Relaxed point defects in Ti4Ge3Si (P21/m)

Each is one defect in a periodic cell, named by the atoms that it adds and removes. Nearby atoms may have rearranged, and its site needn't be the most stable one. Unless it was free, the lattice is the bulk crystal's, which may come from another functional.

One Ti vacancy (Ge36Si12Ti47), relaxed in r2SCAN:
95
Lattice="10.1565 0 -0.0116 0 11.1026 0 10.1199 22.2053 13.2939" pbc="T T T"
Ge 9.369 0.925 0.349
Ge 4.267 4.624 0.343
Ge 9.373 4.61 0.301
Ge 4.267 8.329 0.343
Ge 9.373 8.343 0.301
Ge 4.002 0.925 0.443
Ti 1.857 4.634 1.2
Ti 6.952 4.613 1.167
Ti 1.857 8.319 1.2
Ti 6.952 8.34 1.167
Ti 6.942 12.028 1.174
Ti 4.386 6.477 2.198
Ti 9.481 6.477 2.163
Ti 4.428 10.162 2.197
Ti 9.47 10.154 2.186
Ti 4.428 13.893 2.197
Ti 9.47 13.901 2.186
Ge 11.951 10.255 2.895
Ge 11.951 13.8 2.895
Ge 6.84 6.477 2.995
Ge 11.916 6.477 3.02
Ge 6.855 10.181 3.015
Ge 6.855 13.874 3.015
Si 3.255 8.347 3.632
Si 8.375 8.32 3.62
Si 3.315 12.028 3.615
Si 8.393 12.028 3.619
Si 3.255 15.709 3.632
Si 8.375 15.736 3.62
Ti 5.687 8.325 4.47
Ti 10.791 8.344 4.467
Ti 5.71 12.028 4.489
Ti 10.793 12.028 4.481
Ti 5.687 15.73 4.47
Ti 10.791 15.711 4.467
Ti 8.312 10.178 5.406
Ti 13.387 10.184 5.414
Ti 8.312 13.878 5.406
Ti 13.387 13.871 5.414
Ti 8.306 17.579 5.406
Ti 13.387 17.579 5.406
Ge 5.895 13.882 6.322
Ge 10.977 13.878 6.31
Ge 5.892 17.579 6.315
Ge 10.967 17.579 6.303
Ge 5.895 21.276 6.322
Ge 10.977 21.28 6.31
Ge 9.318 12.028 6.972
Ge 14.396 12.028 6.976
Ge 9.314 15.728 6.972
Ge 14.39 15.728 6.965
Ge 9.314 19.43 6.972
Ge 14.39 19.43 6.965
Ti 6.899 15.734 7.887
Ti 11.978 15.73 7.877
Ti 6.899 19.424 7.887
Ti 11.978 19.428 7.877
Ti 6.903 23.13 7.887
Ti 11.979 23.13 7.876
Ti 9.491 17.579 8.815
Ti 14.577 17.579 8.802
Ti 9.501 21.282 8.817
Ti 14.579 21.276 8.808
Ti 9.501 24.979 8.817
Ti 14.579 24.985 8.808
Si 11.897 17.579 9.67
Si 16.982 17.579 9.67
Si 11.911 21.277 9.667
Si 16.99 21.281 9.661
Si 11.911 24.984 9.667
Si 16.99 24.98 9.661
Ge 8.355 19.432 10.288
Ge 13.435 19.423 10.272
Ge 8.359 23.13 10.289
Ge 13.436 23.13 10.278
Ge 8.355 26.829 10.288
Ge 13.435 26.838 10.272
Ti 10.798 19.442 11.114
Ti 15.88 19.444 11.115
Ti 10.798 23.13 11.098
Ti 15.884 23.13 11.091
Ti 10.798 26.819 11.114
Ti 15.88 26.817 11.115
Ti 13.345 21.274 12.081
Ti 18.408 21.289 12.104
Ti 13.345 24.987 12.081
Ti 18.408 24.972 12.104
Ti 13.339 28.682 12.099
Ti 18.41 28.682 12.1
Ge 10.931 28.682 12.947
Ge 15.968 24.929 12.968
Ge 16.003 28.682 12.955
Ge 15.968 32.434 12.968
Ge 10.984 24.905 13.056
Ge 10.984 32.458 13.056
